Relaxed point defects in MgNb4O10 (P1)

Each is one defect in a periodic cell, named by the atoms that it adds and removes. Nearby atoms may have rearranged, and its site needn't be the most stable one. Unless it was free, the lattice is the bulk crystal's, which may come from another functional.

Nb in place of one O atom (Mg5Nb21O49, charge -2, atomic moments summing to 0.9 μB), loosely relaxed in r2SCAN:
75
Lattice="7.4833 1.5726 6.2622 2.5916 -7.1868 -6.2938 7.6394 4.0335 -6.2729" pbc="T T T"
Mg 10.186 -3.041 -12.45
O 9.298 -2.52 -10.51
O 10.961 -0.882 -9.146
Nb 10.102 -2.509 -8.229
O 9.093 -4.058 -8.07
O 8.528 -1.403 -8.078
O 13.55 -1.303 -8.041
O 9.275 1.143 -7.754
O 6.928 -5.096 -6.586
O 5.921 -2.271 -6.626
O 6.897 0.404 -6.604
O 11.951 0.407 -6.627
O 10.882 -2.279 -6.515
Mg 7.687 -1.556 -6.35
Mg 12.67 -1.509 -6.297
O 8.547 -3.043 -5.371
O 13.541 -3.033 -5.389
O 8.484 2.513 -5.367
O 4.05 -6.013 -5.264
O 14.078 -0.42 -5.271
O 8.892 -0.52 -5.134
Nb 12.693 0.916 -4.96
Nb 7.656 -4.628 -4.864
Nb 7.541 0.872 -4.901
Nb 2.776 -4.569 -4.825
Nb 4.839 -2.165 -4.741
Nb 10.095 3.571 -4.619
Nb 10.148 -2.034 -4.469
Nb 15.198 -1.954 -4.533
O 11.704 -0.926 -4.216
O 11.016 1.728 -4.178
O 11.005 -3.942 -4.144
O 6.029 -3.77 -4.094
O 5.934 1.777 -4.111
O 6.367 -0.818 -3.924
O 3.449 0.748 -3.027
O 8.352 -4.706 -2.878
O 14.048 -1.828 -2.902
O 13.435 0.84 -2.945
O 8.399 0.856 -2.904
O 9.031 3.747 -2.916
O 9.009 -1.868 -2.805
Nb 4.785 -3.635 -2.456
Nb 4.77 -0.888 -2.379
Nb 10.014 1.964 -2.42
Nb 15.078 1.964 -2.4
Nb 10.001 -3.735 -2.276
Nb 4.953 1.984 -2.287
Nb 2.099 -1.253 -2.212
O 11.563 -2.509 -1.967
Nb 7.552 -0.879 -1.954
Nb 12.512 -0.889 -2.028
Nb 12.473 4.714 -1.957
O 10.953 0.26 -1.805
O 6.262 -2.311 -1.714
O 11.489 3.119 -1.747
O 6.118 0.491 -1.442
O 3.426 -0.715 -0.613
O 9.472 -3.581 -0.357
O 9.323 2.039 -0.395
O 13.291 4.943 -0.258
O 8.243 -0.719 -0.223
Mg 9.979 0.122 -0.1
Mg 5 0.157 0.227
O 10.918 -1.477 0.41
O 5.877 -1.453 0.925
O 11.408 1.138 0.913
O 6.435 1.213 1.19
Nb 10.073 2.532 1.301
Nb 7.486 -0.466 1.811
O 8.565 -2.25 2.149
O 4.041 0.603 2.059
O 9.177 0.576 2.063
O 6.366 -0.253 3.497
O 8.333 1.759 4.611

O in place of one Mg atom (Mg4Nb20O51, charge +2), loosely relaxed in r2SCAN:
75
Lattice="7.4833 1.5726 6.2622 2.5916 -7.1868 -6.2938 7.6394 4.0335 -6.2729" pbc="T T T"
O 9.321 -2.494 -10.226
O 10.992 -0.777 -9.191
Nb 10.058 -2.546 -8.285
O 9.158 -4.131 -8.011
O 13.584 -1.348 -8.034
O 9.047 1.528 -8.038
O 8.55 -1.359 -7.935
O 6.989 -5.189 -6.671
O 5.767 -2.267 -6.617
O 6.971 0.393 -6.597
O 12.013 0.423 -6.614
O 10.896 -2.265 -6.541
Mg 12.701 -1.547 -6.263
Mg 7.564 -1.54 -6.204
O 8.501 -3.086 -5.397
O 4.075 -5.891 -5.269
O 13.535 -3.095 -5.326
O 14.111 -0.464 -5.294
O 8.51 2.501 -5.345
O 9.064 -0.468 -5.219
O 3.545 -3.147 -5.038
Nb 15.424 -1.749 -5.034
Nb 7.523 1.031 -4.876
Nb 12.49 1 -4.858
Nb 7.683 -4.658 -4.788
Nb 10.12 -1.918 -4.653
Nb 9.964 3.806 -4.731
Nb 5.007 -1.964 -4.53
O 6.7 -0.939 -4.155
O 11.748 -0.947 -4.191
O 6.013 -3.85 -4.094
O 10.931 -3.769 -4.106
O 10.909 1.833 -4.133
O 5.941 1.973 -4.108
O 14.273 -1.952 -2.966
O 8.396 0.827 -2.988
O 13.445 0.811 -2.997
O 8.42 -4.752 -2.887
O 9.117 -2.04 -2.949
O 3.388 0.888 -2.942
O 9.117 3.613 -2.925
O 4.041 -1.779 -2.744
Nb 4.872 -3.75 -2.379
Nb 15.019 1.878 -2.332
Nb 9.965 1.762 -2.165
Nb 4.954 1.915 -2.222
Nb 12.662 -1.068 -2.132
Nb 7.485 -0.993 -2.083
Nb 12.431 4.546 -2.121
Nb 2.389 -0.962 -1.984
Nb 9.89 -3.781 -1.879
O 11.669 -2.573 -1.911
O 11.464 2.984 -1.855
O 6.511 -2.485 -1.76
O 10.953 0.155 -1.786
O 5.904 0.251 -1.791
O 9.662 -2.352 -0.543
O 9.364 1.978 -0.38
O 13.167 4.51 -0.393
O 3.221 -0.663 -0.253
O 8.102 -0.476 -0.322
O 9.027 -4.507 -0.055
Mg 10.114 -0.332 -0.042
Mg 5.056 0.002 0.019
O 5.876 -1.54 0.946
O 11.334 1.077 1.04
O 6.387 1.122 1.071
Nb 9.879 -3.219 1.248
Nb 10.023 2.557 1.468
Nb 7.54 -0.384 1.686
O 4.027 0.605 2.087
O 8.367 -2.336 2.162
O 9.053 0.651 2.219
O 6.411 -0.359 3.365
O 8.487 1.949 4.585

O in place of one Nb atom (Mg5Nb19O51, charge +1), loosely relaxed in r2SCAN:
75
Lattice="7.4833 1.5726 6.2622 2.5916 -7.1868 -6.2938 7.6394 4.0335 -6.2729" pbc="T T T"
O 9.188 -2.575 -10.596
O 10.646 -0.94 -9.297
Nb 10.114 -2.462 -8.294
O 9.11 -4.083 -8.191
O 13.604 -1.569 -8.175
O 9.112 1.425 -8.024
O 8.425 -1.416 -7.92
O 7.007 -5.205 -6.707
O 10.894 -2.205 -6.599
Mg 12.647 -1.247 -6.6
O 6.948 0.397 -6.577
O 5.747 -2.205 -6.496
O 11.722 0.508 -6.406
Mg 17.628 -1.506 -6.25
Mg 7.565 -1.565 -6.089
O 13.443 -2.992 -5.498
O 8.595 -3.11 -5.443
O 8.495 2.589 -5.353
O 13.937 -0.404 -5.263
O 3.984 -5.982 -5.241
O 8.988 -0.451 -5.208
Nb 7.745 -4.711 -5.014
Nb 12.56 0.96 -4.896
Nb 2.426 -4.599 -4.843
Nb 7.755 0.986 -4.702
Nb 10.113 3.815 -4.681
Nb 10.193 -1.958 -4.553
Nb 15.07 -1.977 -4.645
O 6.138 -3.749 -4.386
Nb 4.985 -1.959 -4.395
O 5.931 1.738 -4.259
O 10.987 -3.882 -4.19
O 6.652 -0.995 -4.114
O 10.895 1.951 -4.059
O 11.637 -0.869 -3.999
O 5.1 -3.692 -3.406
O 8.479 -4.839 -3.046
O 3.32 0.989 -2.963
O 9.005 -1.938 -2.912
O 14.066 -1.815 -2.888
O 8.466 0.953 -2.926
O 9.173 3.666 -2.871
O 3.995 -1.568 -2.807
O 13.403 0.834 -2.816
Nb 5.045 1.934 -2.387
Nb 10.032 -3.68 -2.346
Nb 14.922 1.804 -2.117
Nb 10.153 1.954 -2.148
Nb 12.55 4.751 -2.078
Nb 7.425 -1.09 -2.009
Nb 2.34 -1.031 -2.013
Nb 12.553 -0.978 -1.959
O 5.95 0.237 -1.806
O 11.685 3.007 -1.785
O 11.541 -2.54 -1.748
O 10.93 0.224 -1.699
O 6.576 -2.532 -1.572
O 9.387 -3.6 -0.364
O 13.282 4.944 -0.356
O 3.147 -0.616 -0.264
O 9.408 1.981 -0.343
O 8.295 -0.708 -0.232
Mg 5.006 -0.033 -0.121
Mg 10.067 0.054 0.057
O 5.846 -1.446 0.933
O 6.528 1.114 0.896
O 10.864 -1.475 0.953
O 11.442 1.129 1.061
Nb 10.132 2.6 1.457
Nb 7.513 -0.374 1.573
O 4.142 0.638 1.992
O 9.075 0.615 2.144
O 8.255 -2.212 2.188
O 6.602 -0.473 3.353
O 8.338 1.782 4.563

O in place of one Nb atom (Mg5Nb19O51, charge +3), loosely relaxed in r2SCAN:
75
Lattice="7.4833 1.5726 6.2622 2.5916 -7.1868 -6.2938 7.6394 4.0335 -6.2729" pbc="T T T"
Mg 10.158 -3.115 -12.395
O 9.21 -2.553 -10.505
O 10.582 -0.973 -8.943
Nb 10.164 -2.659 -8.205
O 9.092 -4.201 -8.087
O 13.605 -1.466 -8.032
O 9.143 1.431 -7.967
O 8.395 -1.544 -7.808
O 7.041 -5.25 -6.624
O 11.032 -2.265 -6.563
O 5.686 -2.108 -6.555
O 7.005 0.389 -6.534
O 11.673 0.584 -6.46
Mg 7.536 -1.738 -5.912
O 8.899 -3.225 -5.507
O 13.583 -3.12 -5.32
O 14.075 -0.26 -5.274
O 8.47 2.505 -5.288
O 3.965 -6.057 -5.193
O 9.051 -0.538 -5.188
Nb 12.464 0.927 -4.898
Nb 7.842 -4.601 -4.815
Nb 10.31 -1.849 -4.817
Nb 15.007 -1.732 -4.773
Nb 7.505 1.016 -4.671
Nb 10.161 3.757 -4.682
Nb 2.719 -4.548 -4.573
O 6.533 -3.349 -4.601
Nb 4.877 -2.081 -4.512
O 6.612 -0.9 -4.119
O 5.892 1.877 -4.082
O 11.034 -3.699 -4.032
O 11.727 -0.848 -3.983
O 10.886 1.923 -4.047
O 4.451 -3.855 -3.815
O 8.496 -4.85 -2.943
O 9.128 -2.081 -2.941
O 14.161 -1.963 -2.912
O 8.433 0.837 -2.945
O 3.321 0.917 -2.888
O 9.129 3.611 -2.874
O 4.032 -1.652 -2.772
O 13.47 0.8 -2.83
Nb 4.983 1.821 -2.16
Nb 10.066 -3.684 -2.083
Nb 7.451 -1.172 -2.126
Nb 15.044 1.674 -2.067
Nb 10.06 1.879 -2.135
Nb 2.377 -1.044 -2.034
Nb 12.597 -0.953 -2.017
Nb 12.438 4.703 -2.003
Mg 4.83 -3.918 -1.89
O 6.434 -2.596 -1.825
O 5.911 0.184 -1.772
O 11.597 3.011 -1.773
O 11.609 -2.522 -1.725
O 10.921 0.22 -1.722
O 9.47 -3.585 -0.309
O 8.148 -0.762 -0.334
O 9.352 2.009 -0.34
O 13.277 4.951 -0.262
O 3.168 -0.613 -0.239
Mg 5.066 -0.055 0.002
Mg 9.909 0.082 0.007
O 10.758 -1.422 0.704
O 5.84 -1.554 0.977
O 6.522 1.018 0.953
O 11.361 1.088 1.084
Nb 10.083 2.595 1.513
Nb 7.472 -0.43 1.674
O 4.11 0.656 2.098
O 9.041 0.608 2.206
O 8.405 -2.224 2.274
O 6.596 -0.533 3.395
O 8.333 1.79 4.63

O in place of one Nb atom (Mg5Nb19O51, charge -1), loosely relaxed in r2SCAN:
75
Lattice="7.4833 1.5726 6.2622 2.5916 -7.1868 -6.2938 7.6394 4.0335 -6.2729" pbc="T T T"
Mg 10.177 -3.115 -12.37
O 9.233 -2.543 -10.452
O 10.593 -0.898 -8.893
O 9.097 -4.213 -8.153
Nb 10.062 -2.61 -8.095
O 13.611 -1.408 -8
O 9.1 1.492 -7.941
O 8.369 -1.517 -7.806
O 7.042 -5.189 -6.609
O 11.076 -2.219 -6.515
O 5.676 -2.121 -6.503
O 7.008 0.375 -6.545
O 11.698 0.562 -6.502
Mg 7.527 -1.735 -5.934
O 8.919 -3.234 -5.651
O 13.596 -3.177 -5.28
O 8.513 2.519 -5.271
O 3.942 -6.059 -5.223
O 9.028 -0.566 -5.19
O 14.067 -0.399 -5.211
Nb 12.626 0.838 -4.991
Nb 7.829 -4.602 -4.934
Nb 10.321 -1.888 -4.767
Nb 7.605 0.958 -4.702
Nb 15.083 -1.927 -4.579
Nb 2.806 -4.643 -4.549
O 6.644 -3.245 -4.529
Nb 4.893 -2.126 -4.506
Nb 10.171 3.644 -4.485
O 5.929 1.751 -4.17
O 6.59 -0.871 -4.107
O 11.007 1.777 -4.1
O 10.996 -3.703 -4.018
O 11.716 -0.879 -3.997
O 4.592 -3.967 -3.912
O 8.484 -4.845 -2.965
O 9.091 -2.087 -2.962
O 8.443 0.827 -2.946
O 3.29 0.86 -2.867
O 4.001 -1.774 -2.787
O 14.055 -1.831 -2.827
O 13.455 0.836 -2.807
O 9.004 3.758 -2.816
Nb 4.92 1.872 -2.331
Nb 10.099 2.027 -2.299
Nb 9.994 -3.698 -2.075
Nb 7.367 -1.11 -2.116
Nb 15.003 1.741 -2.126
Mg 4.773 -3.913 -1.951
Nb 2.418 -1.002 -1.953
Nb 12.485 -0.923 -1.964
Nb 12.469 4.796 -1.983
O 6.413 -2.59 -1.83
O 10.935 0.248 -1.753
O 11.613 3.073 -1.763
O 11.522 -2.52 -1.691
O 5.914 0.184 -1.74
O 9.411 -3.591 -0.304
O 8.193 -0.748 -0.342
O 9.34 2.034 -0.309
O 13.314 4.951 -0.283
O 3.18 -0.634 -0.247
Mg 9.955 0.108 -0.087
Mg 5.023 0.012 0.025
O 10.691 -1.39 0.803
O 5.881 -1.534 0.916
O 6.544 1.025 0.978
O 11.383 1.082 1.094
Nb 10.031 2.524 1.427
Nb 7.529 -0.456 1.622
O 4.11 0.683 2.09
O 9.032 0.622 2.189
O 8.371 -2.24 2.29
O 6.594 -0.52 3.369
O 8.309 1.795 4.631

O in place of one Nb atom (Mg5Nb19O51, charge -3), loosely relaxed in r2SCAN:
75
Lattice="7.4833 1.5726 6.2622 2.5916 -7.1868 -6.2938 7.6394 4.0335 -6.2729" pbc="T T T"
Mg 10.188 -3.022 -12.43
O 9.169 -2.535 -10.651
O 10.372 -1.074 -8.991
O 9.102 -4.207 -8.154
O 13.711 -1.499 -8.233
Nb 10.034 -2.57 -7.976
O 9.158 1.452 -8.006
O 8.277 -1.531 -7.726
Mg 12.742 -1.279 -6.651
O 7.002 -5.153 -6.643
O 6.988 0.486 -6.615
O 5.688 -2.108 -6.495
O 11.794 0.471 -6.492
O 11.049 -2.216 -6.43
Mg 7.489 -1.699 -5.869
O 8.844 -3.172 -5.572
O 13.519 -3.021 -5.505
O 13.988 -0.435 -5.315
O 8.513 2.581 -5.277
O 3.997 -6.014 -5.183
O 8.963 -0.498 -5.155
Nb 12.621 0.933 -4.971
Nb 7.745 -4.618 -4.948
Nb 7.682 0.936 -4.758
Nb 2.763 -4.605 -4.643
Nb 15.109 -1.994 -4.615
O 6.472 -3.386 -4.488
Nb 10.239 -1.987 -4.462
Nb 10.137 3.676 -4.458
Nb 4.828 -2.159 -4.419
O 5.909 1.721 -4.225
O 11.039 -3.873 -4.085
O 6.588 -0.918 -4.112
O 10.984 1.792 -4.135
O 11.693 -0.858 -4.033
O 4.314 -3.836 -3.684
O 8.532 -4.835 -3.037
O 8.946 -1.971 -2.888
O 14.071 -1.808 -2.878
O 13.499 0.855 -2.87
O 3.286 0.982 -2.934
O 8.433 0.951 -2.937
O 4.028 -1.492 -2.813
O 9.006 3.779 -2.735
Nb 4.948 1.922 -2.376
Nb 10.058 2.024 -2.334
Nb 10.031 -3.652 -2.239
Nb 15.071 1.742 -2.15
Nb 7.288 -1.1 -2.08
Nb 12.614 4.693 -2.081
Nb 2.4 -0.963 -1.951
Nb 12.527 -0.887 -1.963
O 11.601 -2.495 -1.774
O 10.959 0.263 -1.779
O 11.666 3.041 -1.833
O 6.454 -2.58 -1.713
O 5.865 0.226 -1.735
O 13.357 4.92 -0.365
O 9.526 -3.516 -0.32
O 8.226 -0.687 -0.327
O 9.349 2.059 -0.345
O 3.162 -0.629 -0.242
Mg 9.995 0.146 -0.113
Mg 4.979 0.052 0.016
O 10.771 -1.356 0.706
O 5.882 -1.469 0.878
O 6.551 1.084 0.927
O 11.404 1.14 1.044
Nb 10.112 2.563 1.362
Nb 7.562 -0.387 1.55
O 4.17 0.636 1.987
O 9.072 0.633 2.134
O 8.354 -2.195 2.219
O 6.62 -0.499 3.329
O 8.334 1.778 4.61

O in place of one Nb atom (Mg5Nb19O51, charge -5), loosely relaxed in r2SCAN:
75
Lattice="7.4833 1.5726 6.2622 2.5916 -7.1868 -6.2938 7.6394 4.0335 -6.2729" pbc="T T T"
Mg 10.192 -3.035 -12.44
O 9.187 -2.566 -10.657
O 10.449 -1.109 -9.01
O 13.678 -1.427 -8.239
O 9.113 -4.21 -8.14
O 9.158 1.483 -8.058
Nb 9.979 -2.524 -7.94
O 8.309 -1.502 -7.742
O 6.999 -5.173 -6.64
Mg 12.73 -1.272 -6.647
O 6.971 0.521 -6.619
O 5.705 -2.069 -6.514
O 11.767 0.469 -6.491
O 11.069 -2.222 -6.418
Mg 7.515 -1.713 -5.912
O 8.883 -3.156 -5.601
O 13.518 -3.019 -5.487
O 13.972 -0.43 -5.315
O 8.523 2.568 -5.279
O 4.027 -6.048 -5.215
O 8.982 -0.496 -5.157
Nb 7.834 -4.665 -4.971
Nb 12.593 0.925 -4.969
Nb 7.616 0.906 -4.886
Nb 2.827 -4.627 -4.643
O 6.514 -3.385 -4.561
Nb 15.114 -1.984 -4.603
Nb 4.892 -2.169 -4.434
Nb 10.235 -1.988 -4.45
Nb 10.124 3.655 -4.428
O 5.897 1.722 -4.201
O 11.043 -3.883 -4.085
O 6.599 -0.912 -4.136
O 10.969 1.77 -4.101
O 11.689 -0.848 -4.026
O 4.362 -3.816 -3.669
O 8.508 -4.777 -3.011
O 8.96 -1.944 -2.87
O 14.069 -1.792 -2.864
O 8.394 0.919 -2.937
O 13.466 0.874 -2.905
O 3.281 0.988 -2.92
O 4.038 -1.488 -2.834
O 8.985 3.76 -2.723
Nb 4.953 1.939 -2.364
Nb 10.003 -3.675 -2.252
Nb 15.056 1.844 -2.319
Nb 9.933 1.956 -2.341
Nb 7.315 -1.06 -2.035
Nb 2.447 -0.945 -1.952
Nb 12.507 -0.868 -1.963
Nb 12.531 4.665 -2.031
O 11.6 -2.48 -1.807
O 11.578 3.057 -1.821
O 6.44 -2.534 -1.721
O 5.845 0.232 -1.74
O 10.933 0.263 -1.73
O 9.558 -3.533 -0.327
O 8.212 -0.688 -0.333
O 9.331 2.054 -0.329
O 13.338 4.928 -0.336
O 3.201 -0.652 -0.232
Mg 5.018 0.047 0.042
Mg 9.961 0.127 -0.045
O 10.846 -1.374 0.681
O 5.889 -1.484 0.922
O 6.529 1.067 0.966
O 11.419 1.153 1.045
Nb 10.115 2.553 1.364
Nb 7.581 -0.514 1.71
O 4.137 0.64 2.019
O 8.456 -2.338 2.118
O 9.086 0.625 2.111
O 6.511 -0.34 3.388
O 8.356 1.773 4.609

O in place of one Nb atom (Mg5Nb19O51, charge -7), loosely relaxed in r2SCAN:
75
Lattice="7.4833 1.5726 6.2622 2.5916 -7.1868 -6.2938 7.6394 4.0335 -6.2729" pbc="T T T"
Mg 10.156 -3.053 -12.389
O 9.149 -2.64 -10.623
O 10.382 -1.07 -9.041
O 13.694 -1.363 -8.251
O 9.076 -4.236 -8.1
O 9.131 1.453 -8.069
Nb 9.919 -2.562 -8.013
O 8.261 -1.518 -7.768
O 6.968 -5.156 -6.664
Mg 12.688 -1.281 -6.678
O 6.978 0.502 -6.629
O 10.981 -2.192 -6.474
O 5.706 -2.109 -6.485
O 11.748 0.478 -6.507
Mg 7.522 -1.691 -5.92
O 13.48 -2.913 -5.725
O 8.854 -3.158 -5.559
O 13.944 -0.4 -5.3
O 8.571 2.563 -5.313
O 4.011 -6.073 -5.207
O 9.02 -0.503 -5.174
Nb 7.789 -4.685 -5.018
Nb 12.584 0.929 -4.976
Nb 7.657 0.907 -4.894
Nb 2.793 -4.644 -4.667
Nb 15.002 -2.095 -4.633
O 6.531 -3.398 -4.486
Nb 10.225 -2.015 -4.464
Nb 4.901 -2.212 -4.409
Nb 10.139 3.631 -4.403
O 6.043 1.725 -4.2
O 11.15 -3.842 -4.069
O 6.645 -0.933 -4.139
O 10.963 1.752 -4.08
O 11.672 -0.854 -4.014
O 4.382 -3.891 -3.717
O 8.547 -4.785 -3.024
O 8.996 -1.941 -2.856
O 14.017 -1.788 -2.854
O 8.431 0.917 -2.935
O 13.424 0.885 -2.897
O 4.026 -1.583 -2.795
O 3.193 0.846 -2.743
O 8.969 3.777 -2.731
Nb 4.882 1.943 -2.505
Nb 10.028 -3.694 -2.268
Nb 15.033 1.846 -2.334
Nb 9.925 1.981 -2.287
Nb 7.342 -1.02 -2.051
Nb 12.539 4.71 -2.051
Nb 2.445 -0.965 -1.903
Nb 12.485 -0.852 -1.949
O 11.61 3.096 -1.914
O 11.591 -2.472 -1.765
O 5.855 0.237 -1.792
O 6.482 -2.505 -1.695
O 10.927 0.282 -1.676
O 13.349 4.904 -0.356
O 9.54 -3.549 -0.328
O 8.234 -0.633 -0.343
O 9.496 2.136 -0.311
O 3.231 -0.681 -0.203
Mg 5.04 0.054 -0.018
Mg 9.968 0.23 0.054
O 10.807 -1.341 0.72
O 5.877 -1.471 0.911
O 6.52 1.072 0.952
O 11.504 1.164 1.126
Nb 10.316 2.656 1.514
Nb 7.591 -0.494 1.7
O 4.133 0.671 2.004
O 8.407 -2.35 2.085
O 9.103 0.612 2.102
O 6.511 -0.334 3.372
O 8.331 1.735 4.648
